Relaxed surfaces of Ni26Bi15S16 (P1)

Miller indices refer to the conventional cell with roughly a = 11.0 Å, b = 16.1 Å, c = 7.9 Å, alpha = 90.0°, beta = 134.2°, gamma = 90.0°. A slab's termination, or an adsorbate's site, needn't be the most stable one. Unless it was free, the lattice is the bulk crystal's, which may come from another functional.

A (001) slab (30 Bi, 52 Ni and 32 S atoms), relaxed in RPBE with the first 41 atoms held:
114
Lattice="11.1659 0 0 0.1319 16.6314 0 0 0 24.0901" pbc="T T F"
Bi 1.406 4.094 10.501
Bi 7 8.28 10.467
Bi 1.437 12.4 10.525
Bi 1.585 16.617 10.519
Bi 7.086 16.629 10.494
Bi 6.988 4.114 10.621
Bi 1.402 8.25 10.611
Bi 7.017 12.414 10.685
S 9.852 1.925 10.771
S 4.21 2.081 10.811
Ni 9.789 4.117 10.758
S 9.787 6.31 10.846
Ni 4.228 8.25 10.839
Ni 9.812 12.508 10.784
S 4.21 6.058 10.86
S 9.825 10.297 10.871
S 4.243 10.447 10.882
S 4.171 14.358 10.932
Ni 4.336 16.527 10.863
S 9.861 14.711 10.98
Ni 10.25 15.117 13.11
S 7.069 1.85 13.258
S 1.362 2.171 13.346
S 1.388 6.055 13.356
S 6.989 6.259 13.361
Ni 1.416 8.249 13.416
S 7.019 10.161 13.388
S 1.426 10.445 13.379
S 1.279 14.488 13.446
S 6.973 14.579 13.376
Ni 1.399 0.006 13.524
Ni 7.024 12.349 13.546
Ni 6.989 4.073 13.577
Bi 9.799 4.065 13.592
Bi 4.23 8.252 13.629
Bi 9.792 12.423 13.607
Bi 4.244 16.551 13.59
Bi 4.197 4.092 13.672
Ni 7.952 16.482 13.73
Bi 9.808 8.236 13.761
Bi 4.203 12.46 13.774
S 1.521 1.998 7.258
S 6.952 2.105 7.409
S 6.989 6.146 7.422
S 1.427 6.244 7.426
S 1.45 10.297 7.446
S 7.025 10.45 7.444
S 1.503 14.546 7.361
S 6.978 14.465 7.568
Bi 4.265 4.091 7.7
Bi 9.832 8.288 7.749
Bi 9.801 16.562 7.694
Bi 9.771 4.132 7.811
Ni 7.001 8.297 7.836
Bi 4.298 12.492 7.767
Ni 1.388 4.109 7.889
Bi 4.224 8.274 7.895
Ni 1.418 12.426 7.923
Bi 9.788 12.475 7.898
Ni 7.011 16.611 7.868
Ni 1.835 16.592 7.957
Ni 4.415 16.587 8.486
Ni 0.022 1.971 8.97
Ni 8.437 2.044 9.09
Ni 2.85 2.116 9.059
Ni 5.622 2.176 9.144
Ni 2.839 6.144 9.133
Ni 8.415 6.229 9.12
Ni 2.858 14.415 9.138
Ni 5.613 6.071 9.158
Ni 11.199 6.292 9.153
Ni 11.228 10.24 9.173
Ni 8.44 10.342 9.153
Ni 2.872 10.379 9.152
Ni 5.636 10.478 9.169
Ni 11.227 14.597 9.153
Ni 5.626 14.374 9.289
Ni 8.461 14.546 9.256
Ni 5.595 1.96 14.918
Ni 2.799 2.084 15.02
Ni 8.35 2.102 15.017
Ni 11.176 2.144 15.04
Ni 5.582 6.263 15.048
Ni 11.157 6.042 15.064
Ni 2.765 6.112 15.071
Ni 8.362 6.168 15.075
Ni 5.604 10.223 15.072
Ni 8.354 10.211 15.139
Ni 2.803 10.377 15.101
Ni 11.198 10.444 15.09
Ni 8.366 14.307 15.056
Ni 2.777 14.458 15.134
Ni 5.566 14.551 15.073
Ni 11.256 14.248 15.266
Ni 9.884 16.47 15.662
Ni 4.171 4.077 16.334
Bi 1.407 8.241 16.335
Bi 1.424 16.574 16.313
Bi 7.138 16.56 16.337
Bi 6.972 4.065 16.378
Ni 9.794 8.209 16.413
Ni 4.219 12.408 16.425
Bi 7.013 12.357 16.429
Bi 1.36 4.055 16.462
Bi 6.956 8.21 16.482
Bi 1.426 12.357 16.597
S 9.755 1.828 16.659
S 4.237 1.92 16.687
S 9.768 6.056 16.793
S 4.186 6.219 16.773
S 4.223 10.246 16.802
S 9.8 10.365 16.812
S 9.728 14.548 16.779
S 4.221 14.56 16.819

A (001) slab (30 Bi, 52 Ni and 32 S atoms), relaxed in RPBE with the first 59 atoms held:
114
Lattice="11.1659 0 0 0.1319 16.6314 0 0 0 24.0901" pbc="T T F"
S 1.521 1.998 6.008
S 1.503 14.546 6.111
S 6.952 2.105 6.159
S 6.989 6.146 6.172
S 1.427 6.244 6.176
S 1.45 10.297 6.196
S 7.025 10.45 6.194
S 6.978 14.465 6.318
Bi 4.265 4.091 6.45
Bi 9.801 16.562 6.444
Bi 9.832 8.288 6.499
Bi 4.298 12.492 6.517
Ni 1.388 4.109 6.639
Bi 9.771 4.132 6.561
Bi 4.224 8.274 6.645
Ni 7.001 8.297 6.586
Bi 9.788 12.475 6.648
Ni 7.011 16.611 6.618
Ni 1.418 12.426 6.673
Ni 1.835 16.592 6.707
Ni 4.415 16.587 7.236
Ni 0.022 1.971 7.72
Ni 8.437 2.044 7.84
Ni 2.85 2.116 7.809
Ni 5.622 2.176 7.894
Ni 2.839 6.144 7.883
Ni 5.613 6.071 7.908
Ni 8.415 6.229 7.87
Ni 11.199 6.292 7.903
Ni 11.228 10.24 7.923
Ni 8.44 10.342 7.903
Ni 2.872 10.379 7.902
Ni 5.636 10.478 7.919
Ni 2.858 14.415 7.888
Ni 11.227 14.597 7.903
Ni 5.626 14.374 8.039
Ni 8.461 14.546 8.006
Bi 7 8.28 9.217
Bi 7.086 16.629 9.244
Bi 1.406 4.094 9.251
Bi 1.437 12.4 9.275
Bi 1.585 16.617 9.269
Bi 6.988 4.114 9.371
Bi 1.402 8.25 9.361
Bi 7.017 12.414 9.435
S 9.852 1.925 9.521
Ni 9.789 4.117 9.508
Ni 9.812 12.508 9.534
S 4.21 2.081 9.561
S 4.21 6.058 9.61
S 9.787 6.31 9.596
Ni 4.228 8.25 9.589
S 9.825 10.297 9.621
S 4.243 10.447 9.632
Ni 4.336 16.527 9.613
S 4.171 14.358 9.682
S 9.861 14.711 9.73
Ni 10.25 15.117 11.86
S 7.069 1.85 12.008
S 1.371 2.084 12.068
S 1.381 6.037 12.13
S 6.986 6.225 12.14
S 1.272 14.415 12.102
S 6.999 14.607 12.057
Ni 1.396 8.218 12.175
S 7.011 10.205 12.17
S 1.401 10.403 12.185
Bi 4.186 4.056 12.313
Ni 7.002 4.049 12.425
Bi 9.835 4.069 12.366
Bi 4.228 8.229 12.422
Bi 9.79 8.216 12.405
Bi 9.799 12.344 12.363
Bi 4.186 12.384 12.366
Ni 7.011 12.39 12.41
Bi 4.232 16.532 12.358
Ni 8.029 16.492 12.541
Ni 1.468 16.561 12.484
Ni 2.797 2.028 13.747
Ni 5.586 1.966 13.666
Ni 5.574 14.48 13.743
Ni 0.033 2.086 13.776
Ni 8.362 2.107 13.774
Ni 2.771 6.065 13.828
Ni 11.147 6.063 13.83
Ni 5.571 6.208 13.812
Ni 8.365 6.159 13.842
Ni 5.592 10.232 13.838
Ni 8.385 14.28 13.764
Ni 2.776 14.459 13.786
Ni 8.353 10.199 13.904
Ni 2.8 10.361 13.878
Ni 11.17 10.375 13.888
Ni 0.119 14.218 13.958
Ni 9.903 16.443 14.369
Ni 4.184 4.027 14.987
Ni 4.209 12.411 15.03
Bi 1.417 8.207 15.103
Ni 9.808 8.195 15.067
Bi 7.107 16.523 15.058
Bi 1.358 4.022 15.185
Bi 6.981 4.042 15.176
Bi 6.942 8.189 15.219
Bi 7.016 12.369 15.204
Bi 1.439 16.514 15.161
Bi 1.416 12.338 15.327
S 9.772 1.779 15.397
S 4.225 1.885 15.428
S 4.183 6.147 15.533
S 4.212 14.548 15.482
S 9.754 14.523 15.48
S 9.766 6.061 15.56
S 4.224 10.28 15.569
S 9.774 10.325 15.599

A (001) slab with H added as an adsorbate (30 Bi, 1 H, 52 Ni and 32 S atoms), relaxed in RPBE with the first 72 atoms held:
115
Lattice="11.1659 0 0 0.1319 16.6314 0 0 0 24.0901" pbc="T T F"
S 9.768 6.056 6.048
S 4.223 10.246 6.038
S 9.8 10.365 6.028
S 4.221 14.56 6.021
S 4.186 6.219 6.068
S 9.728 14.548 6.061
S 9.755 1.828 6.181
S 4.237 1.92 6.154
Bi 1.426 12.357 6.243
Bi 1.36 4.055 6.378
Bi 6.956 8.21 6.358
Ni 9.794 8.209 6.427
Ni 4.219 12.408 6.415
Bi 7.013 12.357 6.411
Ni 4.171 4.077 6.506
Bi 6.972 4.065 6.462
Bi 1.407 8.241 6.506
Bi 1.424 16.574 6.527
Bi 7.138 16.56 6.504
Ni 9.884 16.47 7.179
Ni 11.256 14.248 7.574
Ni 8.354 10.211 7.701
Ni 2.803 10.377 7.739
Ni 11.198 10.444 7.75
Ni 2.777 14.458 7.706
Ni 2.799 2.084 7.821
Ni 8.35 2.102 7.823
Ni 11.176 2.144 7.8
Ni 11.157 6.042 7.776
Ni 2.765 6.112 7.769
Ni 8.362 6.168 7.765
Ni 5.582 6.263 7.792
Ni 5.604 10.223 7.768
Ni 8.366 14.307 7.784
Ni 5.566 14.551 7.767
Ni 5.595 1.96 7.922
Bi 9.808 8.236 9.079
Bi 4.203 12.46 9.066
Ni 7.952 16.482 9.11
Bi 4.197 4.092 9.169
Bi 9.799 4.065 9.248
Bi 4.23 8.252 9.211
Bi 9.792 12.423 9.233
Ni 1.399 0.006 9.316
Ni 6.989 4.073 9.263
Ni 7.024 12.349 9.294
Bi 4.244 16.551 9.25
Ni 1.416 8.249 9.424
S 1.279 14.488 9.394
S 1.362 2.171 9.494
S 1.388 6.055 9.484
S 6.989 6.259 9.48
S 7.019 10.161 9.452
S 1.426 10.445 9.461
S 6.973 14.579 9.464
S 7.069 1.85 9.582
Ni 10.25 15.117 9.73
S 4.171 14.358 11.908
S 9.861 14.711 11.86
S 4.21 2.081 12.03
S 4.21 6.058 11.98
S 9.787 6.31 11.994
Ni 4.228 8.25 12.001
S 9.825 10.297 11.969
S 4.243 10.447 11.959
Ni 4.336 16.527 11.977
S 9.852 1.925 12.069
Ni 9.789 4.117 12.082
Ni 9.812 12.508 12.056
Bi 6.988 4.114 12.219
Bi 1.402 8.25 12.229
Bi 7.017 12.414 12.155
Bi 1.418 4.064 12.245
Bi 6.997 8.269 12.208
Bi 1.458 12.446 12.159
Bi 1.429 0.007 12.251
Bi 6.953 -0.002 12.271
Ni 5.632 14.366 13.534
Ni 11.233 10.264 13.646
Ni 2.812 14.421 13.636
Ni 8.444 14.543 13.563
Ni 11.219 14.603 13.633
Ni 8.433 2.048 13.736
Ni 2.83 2.141 13.746
Ni 5.639 2.197 13.677
Ni 2.832 6.146 13.689
Ni 5.622 6.105 13.67
Ni 8.41 6.251 13.706
Ni 11.199 6.283 13.675
Ni 8.43 10.316 13.668
Ni 2.86 10.399 13.663
Ni 5.638 10.458 13.66
Ni 0.027 1.94 13.845
Ni 4.619 16.617 14.377
Ni 1.418 12.446 14.795
Ni 1.391 4.111 14.876
Bi 4.21 8.284 14.937
Ni 6.985 8.294 14.856
Bi 9.771 12.467 14.924
Ni 2.13 16.6 14.93
Ni 7.124 16.615 14.923
Bi 9.762 4.135 15.019
Bi 4.275 12.486 15.026
Bi 4.266 4.114 15.104
Bi 9.838 8.296 15.069
Bi 9.829 16.552 15.123
S 6.982 14.479 15.254
S 6.963 2.104 15.415
S 1.423 6.232 15.397
S 6.994 6.174 15.403
S 1.445 10.338 15.369
S 7.027 10.422 15.376
S 1.431 14.564 15.405
S 1.473 2.007 15.543
H 3.629 16.492 15.576

A (001) slab with H added as an adsorbate (30 Bi, 1 H, 52 Ni and 32 S atoms), relaxed in RPBE with the first 72 atoms held:
115
Lattice="11.1659 0 0 0.1319 16.6314 0 0 0 24.0901" pbc="T T F"
S 9.768 6.056 6.048
S 4.223 10.246 6.038
S 9.8 10.365 6.028
S 4.221 14.56 6.021
S 4.186 6.219 6.068
S 9.728 14.548 6.061
S 9.755 1.828 6.181
S 4.237 1.92 6.154
Bi 1.426 12.357 6.243
Bi 1.36 4.055 6.378
Bi 6.956 8.21 6.358
Ni 9.794 8.209 6.427
Ni 4.219 12.408 6.415
Bi 7.013 12.357 6.411
Ni 4.171 4.077 6.506
Bi 6.972 4.065 6.462
Bi 1.407 8.241 6.506
Bi 1.424 16.574 6.527
Bi 7.138 16.56 6.504
Ni 9.884 16.47 7.179
Ni 11.256 14.248 7.574
Ni 8.354 10.211 7.701
Ni 2.803 10.377 7.739
Ni 11.198 10.444 7.75
Ni 2.777 14.458 7.706
Ni 2.799 2.084 7.821
Ni 8.35 2.102 7.823
Ni 11.176 2.144 7.8
Ni 11.157 6.042 7.776
Ni 2.765 6.112 7.769
Ni 8.362 6.168 7.765
Ni 5.582 6.263 7.792
Ni 5.604 10.223 7.768
Ni 8.366 14.307 7.784
Ni 5.566 14.551 7.767
Ni 5.595 1.96 7.922
Bi 9.808 8.236 9.079
Bi 4.203 12.46 9.066
Ni 7.952 16.482 9.11
Bi 4.197 4.092 9.169
Bi 9.799 4.065 9.248
Bi 4.23 8.252 9.211
Bi 9.792 12.423 9.233
Ni 1.399 0.006 9.316
Ni 6.989 4.073 9.263
Ni 7.024 12.349 9.294
Bi 4.244 16.551 9.25
Ni 1.416 8.249 9.424
S 1.279 14.488 9.394
S 1.362 2.171 9.494
S 1.388 6.055 9.484
S 6.989 6.259 9.48
S 7.019 10.161 9.452
S 1.426 10.445 9.461
S 6.973 14.579 9.464
S 7.069 1.85 9.582
Ni 10.25 15.117 9.73
S 4.171 14.358 11.908
S 9.861 14.711 11.86
S 4.21 2.081 12.03
S 4.21 6.058 11.98
S 9.787 6.31 11.994
Ni 4.228 8.25 12.001
S 9.825 10.297 11.969
S 4.243 10.447 11.959
Ni 4.336 16.527 11.977
S 9.852 1.925 12.069
Ni 9.789 4.117 12.082
Ni 9.812 12.508 12.056
Bi 6.988 4.114 12.219
Bi 1.402 8.25 12.229
Bi 7.017 12.414 12.155
Bi 1.405 0.018 12.197
Bi 1.397 4.078 12.245
Bi 7.002 8.255 12.2
Bi 1.47 12.489 12.171
Bi 7.063 16.62 12.24
Ni 11.233 10.281 13.642
Ni 5.659 10.414 13.641
Ni 5.587 14.396 13.636
Ni 8.452 14.545 13.561
Ni 11.245 14.605 13.639
Ni 8.424 2.009 13.74
Ni 2.816 2.151 13.737
Ni 5.638 2.173 13.688
Ni 2.833 6.146 13.689
Ni 5.623 6.087 13.667
Ni 8.411 6.232 13.706
Ni 11.199 6.293 13.678
Ni 8.431 10.317 13.665
Ni 2.859 10.403 13.663
Ni 0.016 2.006 13.845
Ni 2.91 14.472 13.761
Ni 4.235 0.085 14.354
H 4.282 15.163 14.625
Ni 1.424 12.464 14.789
Ni 1.711 16.616 14.791
Ni 1.369 4.127 14.879
Bi 4.208 8.274 14.934
Ni 6.981 8.272 14.851
Bi 9.783 12.465 14.923
Ni 7.009 16.569 14.87
Bi 9.752 4.129 15.017
Bi 4.263 4.094 15.107
Bi 9.837 8.298 15.062
Bi 4.3 12.364 15.068
Bi 9.828 16.563 15.12
S 7.046 14.435 15.282
S 6.948 2.047 15.423
S 1.427 6.245 15.398
S 6.991 6.155 15.402
S 1.443 10.352 15.369
S 7.029 10.399 15.377
S 1.513 2.02 15.544
S 1.456 14.559 15.454

A (001) slab with H added as an adsorbate (30 Bi, 1 H, 52 Ni and 32 S atoms), relaxed in RPBE with the first 59 atoms held:
115
Lattice="11.1659 0 0 0.1319 16.6314 0 0 0 24.0901" pbc="T T F"
S 1.521 1.998 6.008
S 1.503 14.546 6.111
S 6.952 2.105 6.159
S 6.989 6.146 6.172
S 1.427 6.244 6.176
S 1.45 10.297 6.196
S 7.025 10.45 6.194
S 6.978 14.465 6.318
Bi 4.265 4.091 6.45
Bi 9.801 16.562 6.444
Bi 9.832 8.288 6.499
Bi 4.298 12.492 6.517
Ni 1.388 4.109 6.639
Bi 9.771 4.132 6.561
Bi 4.224 8.274 6.645
Ni 7.001 8.297 6.586
Bi 9.788 12.475 6.648
Ni 7.011 16.611 6.618
Ni 1.418 12.426 6.673
Ni 1.835 16.592 6.707
Ni 4.415 16.587 7.236
Ni 0.022 1.971 7.72
Ni 8.437 2.044 7.84
Ni 2.85 2.116 7.809
Ni 5.622 2.176 7.894
Ni 2.839 6.144 7.883
Ni 5.613 6.071 7.908
Ni 8.415 6.229 7.87
Ni 11.199 6.292 7.903
Ni 11.228 10.24 7.923
Ni 8.44 10.342 7.903
Ni 2.872 10.379 7.902
Ni 5.636 10.478 7.919
Ni 2.858 14.415 7.888
Ni 11.227 14.597 7.903
Ni 5.626 14.374 8.039
Ni 8.461 14.546 8.006
Bi 7 8.28 9.217
Bi 7.086 16.629 9.244
Bi 1.406 4.094 9.251
Bi 1.437 12.4 9.275
Bi 1.585 16.617 9.269
Bi 6.988 4.114 9.371
Bi 1.402 8.25 9.361
Bi 7.017 12.414 9.435
S 9.852 1.925 9.521
Ni 9.789 4.117 9.508
Ni 9.812 12.508 9.534
S 4.21 2.081 9.561
S 4.21 6.058 9.61
S 9.787 6.31 9.596
Ni 4.228 8.25 9.589
S 9.825 10.297 9.621
S 4.243 10.447 9.632
Ni 4.336 16.527 9.613
S 4.171 14.358 9.682
S 9.861 14.711 9.73
Ni 10.25 15.117 11.86
S 7.069 1.85 12.008
S 1.388 2.068 12.087
S 1.399 6.03 12.141
S 6.988 6.22 12.142
S 1.281 14.369 12.106
S 6.96 14.588 12.06
Ni 1.4 8.212 12.176
S 7.006 10.189 12.173
S 1.414 10.395 12.198
Bi 4.187 4.038 12.311
Ni 7.001 4.045 12.41
Bi 9.846 4.073 12.375
Bi 4.234 8.219 12.432
Bi 9.798 8.201 12.402
Bi 9.797 12.304 12.388
Bi 4.183 12.373 12.368
Ni 6.999 12.372 12.379
Bi 4.208 16.525 12.357
Ni 1.459 16.53 12.468
Ni 8.046 16.483 12.503
H 9.754 16.578 12.499
Ni 5.585 1.953 13.658
Ni 5.55 14.485 13.746
Ni 2.811 2.005 13.775
Ni 0.053 2.11 13.797
Ni 8.349 2.116 13.785
Ni 2.782 6.057 13.846
Ni 11.161 6.057 13.838
Ni 5.581 6.193 13.82
Ni 8.374 6.157 13.838
Ni 8.342 14.249 13.772
Ni 2.777 14.437 13.805
Ni 5.598 10.223 13.851
Ni 8.359 10.173 13.9
Ni 2.806 10.345 13.896
Ni 11.179 10.349 13.899
Ni 0.114 14.167 13.954
Ni 9.973 16.448 14.219
Ni 4.205 4.008 14.976
Ni 4.207 12.409 15.025
Bi 7.083 16.512 15.048
Bi 1.431 8.192 15.122
Ni 9.82 8.179 15.065
Bi 1.37 4.014 15.201
Bi 7.004 4.032 15.176
Bi 6.947 8.175 15.229
Bi 7.02 12.353 15.197
Bi 1.459 16.502 15.159
Bi 1.407 12.322 15.338
S 9.772 1.731 15.39
S 4.253 1.867 15.443
S 4.199 6.123 15.546
S 4.212 14.546 15.5
S 9.741 14.577 15.451
S 9.772 6.048 15.559
S 4.232 10.283 15.584
S 9.773 10.305 15.603

A (001) slab (30 Bi, 52 Ni and 32 S atoms), relaxed in RPBE with the first 72 atoms held:
114
Lattice="11.1659 0 0 0.1319 16.6314 0 0 0 24.0901" pbc="T T F"
S 9.768 6.056 6.048
S 4.223 10.246 6.038
S 9.8 10.365 6.028
S 4.221 14.56 6.021
S 4.186 6.219 6.068
S 9.728 14.548 6.061
S 9.755 1.828 6.181
S 4.237 1.92 6.154
Bi 1.426 12.357 6.243
Bi 1.36 4.055 6.378
Bi 6.956 8.21 6.358
Ni 9.794 8.209 6.427
Ni 4.219 12.408 6.415
Bi 7.013 12.357 6.411
Ni 4.171 4.077 6.506
Bi 6.972 4.065 6.462
Bi 1.407 8.241 6.506
Bi 1.424 16.574 6.527
Bi 7.138 16.56 6.504
Ni 9.884 16.47 7.179
Ni 11.256 14.248 7.574
Ni 8.354 10.211 7.701
Ni 2.803 10.377 7.739
Ni 11.198 10.444 7.75
Ni 2.777 14.458 7.706
Ni 2.799 2.084 7.821
Ni 8.35 2.102 7.823
Ni 11.176 2.144 7.8
Ni 11.157 6.042 7.776
Ni 2.765 6.112 7.769
Ni 8.362 6.168 7.765
Ni 5.582 6.263 7.792
Ni 5.604 10.223 7.768
Ni 8.366 14.307 7.784
Ni 5.566 14.551 7.767
Ni 5.595 1.96 7.922
Bi 9.808 8.236 9.079
Bi 4.203 12.46 9.066
Ni 7.952 16.482 9.11
Bi 4.197 4.092 9.169
Bi 9.799 4.065 9.248
Bi 4.23 8.252 9.211
Bi 9.792 12.423 9.233
Ni 1.399 0.006 9.316
Ni 6.989 4.073 9.263
Ni 7.024 12.349 9.294
Bi 4.244 16.551 9.25
Ni 1.416 8.249 9.424
S 1.279 14.488 9.394
S 1.362 2.171 9.494
S 1.388 6.055 9.484
S 6.989 6.259 9.48
S 7.019 10.161 9.452
S 1.426 10.445 9.461
S 6.973 14.579 9.464
S 7.069 1.85 9.582
Ni 10.25 15.117 9.73
S 4.171 14.358 11.908
S 9.861 14.711 11.86
S 4.21 2.081 12.03
S 4.21 6.058 11.98
S 9.787 6.31 11.994
Ni 4.228 8.25 12.001
S 9.825 10.297 11.969
S 4.243 10.447 11.959
Ni 4.336 16.527 11.977
S 9.852 1.925 12.069
Ni 9.789 4.117 12.082
Ni 9.812 12.508 12.056
Bi 6.988 4.114 12.219
Bi 1.402 8.25 12.229
Bi 7.017 12.414 12.155
Bi 1.413 0.007 12.189
Bi 6.997 8.269 12.21
Bi 1.45 12.467 12.165
Bi 7.067 16.625 12.244
Bi 1.407 4.049 12.258
Ni 5.625 14.388 13.546
Ni 11.235 10.269 13.644
Ni 8.447 14.564 13.572
Ni 8.427 2.024 13.745
Ni 5.623 2.158 13.687
Ni 2.835 6.139 13.69
Ni 5.62 6.095 13.669
Ni 8.406 6.246 13.704
Ni 11.201 6.273 13.674
Ni 8.428 10.316 13.668
Ni 2.864 10.406 13.663
Ni 5.642 10.459 13.656
Ni 2.853 14.435 13.67
Ni 11.234 14.596 13.651
Ni 0.019 1.984 13.847
Ni 2.843 2.105 13.754
Ni 4.36 16.584 14.351
Ni 1.395 12.445 14.789
Ni 1.72 16.592 14.786
Ni 1.386 4.1 14.887
Bi 4.211 8.282 14.93
Ni 6.982 8.29 14.858
Bi 9.773 12.476 14.923
Ni 6.996 16.599 14.881
Bi 9.762 4.13 15.014
Bi 4.29 12.496 15.038
Bi 4.27 4.089 15.108
Bi 9.841 8.295 15.059
Bi 9.816 16.558 15.128
S 6.976 14.468 15.264
S 6.944 2.076 15.422
S 1.428 6.224 15.397
S 6.989 6.169 15.402
S 1.449 10.338 15.367
S 7.023 10.418 15.377
S 1.506 14.544 15.438
S 1.522 1.99 15.547
